Relaxed structures from a DFT study of perovskite SrTiO3 with 1 Ba for Sr in 4 formula units; (001) film clamped to the lattice of SrRuO3

They can include metastable forms, forms that only their symmetry keeps from distorting, and reference structures, such as a clean host or a free molecule. Many lattices were held, and may come from another functional. Learned potentials proposed many of the starting structures, and made any amorphous part.

A crystal, started in the perovskite structure (BaSr3Ti4O12), relaxed in PBEsol while clamped as a (001) film:
{"group": "Pm", "cell": {"a": 5.516, "b": 5.516, "c": 7.881, "beta": 90.07}, "sites": [["Ba", "1a", 0.999, 0, 0.5017], ["O", "1a", 0.4998, 0, 0.9949], ["O", "1a", 0.5032, 0, 0.4933], ["O", "1b", 0.0056, 0.5, 0.9949], ["O", "1b", 0.9999, 0.5, 0.4933], ["O", "2c", 0.2544, 0.2515, 0.2416], ["O", "2c", 0.2553, 0.2525, 0.747], ["O", "2c", 0.751, 0.2517, 0.7497], ["O", "2c", 0.7519, 0.2509, 0.2388], ["Sr", "1a", 0.9972, 0, 0.0046], ["Sr", "1b", 0.4968, 0.5, 0.5063], ["Sr", "1b", 0.497, 0.5, 0.0044], ["Ti", "1a", 0.4958, 0, 0.2542], ["Ti", "1a", 0.4963, 0, 0.7591], ["Ti", "1b", 0.9955, 0.5, 0.2541], ["Ti", "1b", 0.9963, 0.5, 0.7592]]}

A crystal, started in the perovskite structure (BaSr3Ti4O12), relaxed in r2SCAN+rVV10 while clamped as a (001) film:
{"group": "Pm", "cell": {"a": 5.529, "b": 5.529, "c": 7.883, "beta": 90.05}, "sites": [["Ba", "1a", 0.9993, 0, 0.5011], ["O", "1a", 0.5012, 0, 0.9952], ["O", "1a", 0.5019, 0, 0.4936], ["O", "1b", 0.0011, 0.5, 0.4936], ["O", "1b", 0.0034, 0.5, 0.9952], ["O", "2c", 0.2541, 0.2515, 0.2413], ["O", "2c", 0.2547, 0.2522, 0.749], ["O", "2c", 0.7502, 0.2522, 0.7501], ["O", "2c", 0.7511, 0.2515, 0.2402], ["Sr", "1a", 0.9981, 0, 0.0033], ["Sr", "1b", 0.4977, 0.5, 0.5044], ["Sr", "1b", 0.498, 0.5, 0.003], ["Ti", "1a", 0.4964, 0, 0.2532], ["Ti", "1a", 0.497, 0, 0.7586], ["Ti", "1b", 0.9962, 0.5, 0.2532], ["Ti", "1b", 0.9969, 0.5, 0.7586]]}

A crystal, started in the perovskite structure (BaSr3Ti4O12), relaxed in LDA while clamped as a (001) film:
{"group": "Pm", "cell": {"a": 5.465, "b": 5.465, "c": 7.787, "beta": 90.01}, "sites": [["Ba", "1b", 0.9993, 0.5, 0.5006], ["O", "1a", 0.004, 0, 0.9965], ["O", "1a", 0.9968, 0, 0.4956], ["O", "1b", 0.4965, 0.5, 0.9965], ["O", "1b", 0.5022, 0.5, 0.4956], ["O", "2c", 0.2522, 0.2481, 0.2432], ["O", "2c", 0.2528, 0.2475, 0.7481], ["O", "2c", 0.7486, 0.2483, 0.7515], ["O", "2c", 0.7492, 0.2489, 0.2398], ["Sr", "1a", 0.4983, 0, 0.5036], ["Sr", "1a", 0.4984, 0, 0.0023], ["Sr", "1b", 0.9986, 0.5, 0.0025], ["Ti", "1a", 0.9981, 0, 0.2515], ["Ti", "1a", 0.9984, 0, 0.7563], ["Ti", "1b", 0.4982, 0.5, 0.7563], ["Ti", "1b", 0.4982, 0.5, 0.2515]]}
